Relaxed structures: Fm-3m NdSb(100) on P63/mmc Hf(10-11)

8 cells of NdSb(100) on 9 of Hf(10-11), with [010] along [5-72-3]; the film is strained by +3.1% and −2.5% in the plane and +0.2% along its normal. The learned potential PET-MAD placed the film on the substrate, for up to three pairs of terminations. DFT then relaxed up to 6 Å on each side of the interface, with the rest of the substrate held and the rest of the film rigid, and the same atoms of each slab alone.

The interface (90 Hf, 32 Nd and 32 Sb atoms), relaxed in r2SCAN+rVV10:
154
Lattice="11.1395 5.7287 0 -6.3655 11.4574 0 0 0 35.84" pbc="T T F"
Hf 0.001 1.159 6.701
Hf -1.591 6.888 6.701
Hf 1.592 6.888 6.701
Hf 4.775 6.888 6.701
Hf 7.958 6.888 6.701
Hf -3.182 12.617 6.701
Hf 0.001 12.617 6.701
Hf 3.184 12.617 6.701
Hf 6.366 12.617 6.701
Hf -0.004 4.307 7.068
Hf 3.179 4.307 7.068
Hf 6.361 4.307 7.068
Hf -4.778 10.035 7.068
Hf -1.595 10.035 7.068
Hf 1.587 10.035 7.068
Hf 4.77 10.035 7.068
Hf 7.953 10.035 7.068
Hf 3.179 15.764 7.068
Hf 1.594 2.428 8.952
Hf -3.18 8.157 8.952
Hf 0.003 8.157 8.952
Hf 3.185 8.157 8.952
Hf 6.368 8.157 8.952
Hf 9.551 8.157 8.952
Hf -1.589 13.886 8.952
Hf 1.594 13.886 8.952
Hf 4.777 13.886 8.952
Hf -1.594 5.523 9.425
Hf 1.589 5.523 9.425
Hf 4.771 5.523 9.425
Hf 7.954 5.523 9.425
Hf -3.186 11.252 9.425
Hf -0.003 11.252 9.425
Hf 3.18 11.252 9.425
Hf 6.363 11.252 9.425
Hf 4.771 16.98 9.425
Hf 0 3.735 11.439
Hf 3.183 3.735 11.439
Hf 6.365 3.735 11.439
Hf -4.774 9.464 11.439
Hf -1.591 9.464 11.439
Hf 1.591 9.464 11.439
Hf 4.774 9.464 11.439
Hf 7.957 9.464 11.439
Hf 3.183 15.192 11.439
Hf 1.591 1.092 11.842
Hf -3.183 6.82 11.842
Hf 0 6.82 11.842
Hf 3.183 6.82 11.842
Hf 6.365 6.82 11.842
Hf 9.548 6.82 11.842
Hf -1.591 12.549 11.842
Hf 1.591 12.549 11.842
Hf 4.774 12.549 11.842
Hf 4.77 5.049 13.849
Hf 7.999 5.025 13.822
Hf 1.618 5.076 13.841
Hf 6.404 10.781 13.831
Hf 4.761 16.508 13.838
Hf -1.579 5.059 13.943
Hf -3.236 10.756 13.917
Hf -0.006 10.815 13.88
Hf 3.164 10.776 13.895
Hf 4.729 8.177 14.247
Hf 6.339 13.83 14.235
Hf 0.005 2.438 14.286
Hf 3.196 2.415 14.279
Hf -1.649 8.118 14.281
Hf 8.012 8.141 14.251
Hf 1.569 8.164 14.267
Hf 3.157 13.815 14.259
Hf 0.001 13.866 14.253
Hf 6.437 6.318 16.067
Hf 4.779 11.96 16.241
Hf 0.074 6.346 16.257
Hf -1.745 11.998 16.269
Hf -4.886 12.08 16.313
Hf -3.066 6.252 16.434
Hf 3.39 6.345 16.37
Hf 9.511 6.271 16.4
Hf 1.565 12.066 16.412
Hf -0.175 9.402 16.529
Hf 6.328 9.391 16.515
Hf 4.668 15.043 16.472
Hf 4.91 3.647 16.568
Hf 1.747 3.788 16.553
Hf 1.605 15.177 16.586
Hf -1.574 3.6 16.71
Hf -3.426 9.406 16.656
Hf 3.063 9.405 16.697
Sb 6.313 13.24 18.688
Sb -0.802 5.609 19.024
Sb 4.825 8.415 18.988
Sb -3.542 11.518 18.971
Sb 3.578 4.346 19.058
Sb 0.929 10.195 19.086
Sb 9.195 7.33 19.184
Nd 6.527 5.662 19.32
Sb 1.997 14.312 19.304
Nd 1.963 7.11 19.435
Nd -0.805 13.002 19.433
Nd 4.636 16.052 19.404
Nd 0.901 2.777 19.523
Nd -1.876 8.667 19.453
Nd 7.489 10.11 19.526
Nd 3.677 11.595 19.451
Nd 3.775 4.305 22.449
Nd 9.321 7.191 22.449
Nd 4.969 8.596 22.436
Nd -3.69 11.509 22.423
Sb 0.991 2.879 22.543
Nd -0.604 5.748 22.453
Sb 6.558 5.73 22.454
Sb 2.187 7.181 22.498
Sb -2.125 8.646 22.502
Nd 0.68 10.078 22.461
Sb 7.757 10.063 22.546
Sb 3.468 11.495 22.516
Sb -0.918 12.946 22.504
Nd 6.228 12.974 22.484
Nd 1.884 14.374 22.468
Sb 4.657 15.832 22.491
Sb 3.815 4.334 25.628
Sb -0.561 5.766 25.628
Sb 9.385 7.198 25.628
Sb 5.008 8.631 25.628
Sb 0.632 10.063 25.628
Sb -3.744 11.495 25.628
Sb 6.202 12.927 25.628
Sb 1.826 14.359 25.628
Nd 1.033 2.899 25.651
Nd 6.603 5.763 25.651
Nd 2.226 7.195 25.651
Nd -2.15 8.627 25.651
Nd 7.796 10.059 25.651
Nd 3.42 11.492 25.651
Nd -0.956 12.924 25.651
Nd 4.613 15.788 25.651
Nd 3.822 4.341 28.799
Nd -0.554 5.774 28.799
Nd 9.392 7.206 28.799
Nd 5.016 8.638 28.799
Nd 0.64 10.07 28.799
Nd -3.737 11.502 28.799
Nd 6.209 12.934 28.799
Nd 1.833 14.367 28.799
Sb 1.035 2.909 28.972
Sb 6.604 5.774 28.972
Sb 2.228 7.206 28.972
Sb -2.148 8.638 28.972
Sb 7.798 10.07 28.972
Sb 3.422 11.502 28.972
Sb -0.955 12.935 28.972
Sb 4.615 15.799 28.972

The strained slab of Fm-3m NdSb(100) alone (32 Nd and 32 Sb atoms), relaxed in r2SCAN+rVV10:
64
Lattice="11.1395 5.7287 0 -6.3655 11.4574 0 0 0 23.04" pbc="T T F"
Sb 3.802 4.285 6.714
Sb -0.574 5.717 6.714
Sb 9.372 7.15 6.714
Sb 4.996 8.582 6.714
Sb 0.619 10.014 6.714
Sb -3.757 11.446 6.714
Sb 6.189 12.878 6.714
Sb 1.813 14.31 6.714
Nd 1.017 2.853 6.897
Nd 6.587 5.717 6.897
Nd 2.211 7.149 6.897
Nd -2.165 8.581 6.897
Nd 7.781 10.014 6.897
Nd 3.405 11.445 6.897
Nd -0.972 12.878 6.897
Nd 4.598 15.742 6.897
Nd 3.802 4.279 9.947
Nd -0.574 5.711 9.947
Nd 9.372 7.143 9.947
Nd 4.996 8.575 9.947
Nd 0.619 10.007 9.947
Nd -3.757 11.44 9.947
Nd 6.189 12.872 9.947
Nd 1.813 14.304 9.947
Sb 1.017 2.847 9.995
Sb 6.587 5.711 9.995
Sb 2.211 7.144 9.995
Sb -2.166 8.576 9.995
Sb 7.78 10.008 9.995
Sb 3.404 11.44 9.995
Sb -0.972 12.872 9.995
Sb 4.598 15.736 9.995
Sb 3.801 4.273 13.142
Sb -0.576 5.705 13.142
Sb 9.37 7.138 13.142
Sb 4.994 8.57 13.142
Sb 0.618 10.002 13.142
Sb -3.758 11.434 13.142
Sb 6.188 12.866 13.142
Sb 1.811 14.298 13.142
Nd 1.019 2.838 13.165
Nd 6.588 5.702 13.165
Nd 2.212 7.134 13.165
Nd -2.164 8.566 13.165
Nd 7.782 9.999 13.165
Nd 3.406 11.431 13.165
Nd -0.97 12.863 13.165
Nd 4.599 15.727 13.165
Nd 3.808 4.28 16.314
Nd -0.568 5.713 16.314
Nd 9.378 7.145 16.314
Nd 5.002 8.577 16.314
Nd 0.625 10.009 16.314
Nd -3.751 11.441 16.314
Nd 6.195 12.874 16.314
Nd 1.819 14.306 16.314
Sb 1.02 2.849 16.486
Sb 6.59 5.713 16.486
Sb 2.214 7.145 16.486
Sb -2.162 8.577 16.486
Sb 7.784 10.009 16.486
Sb 3.407 11.442 16.486
Sb -0.969 12.874 16.486
Sb 4.601 15.738 16.486
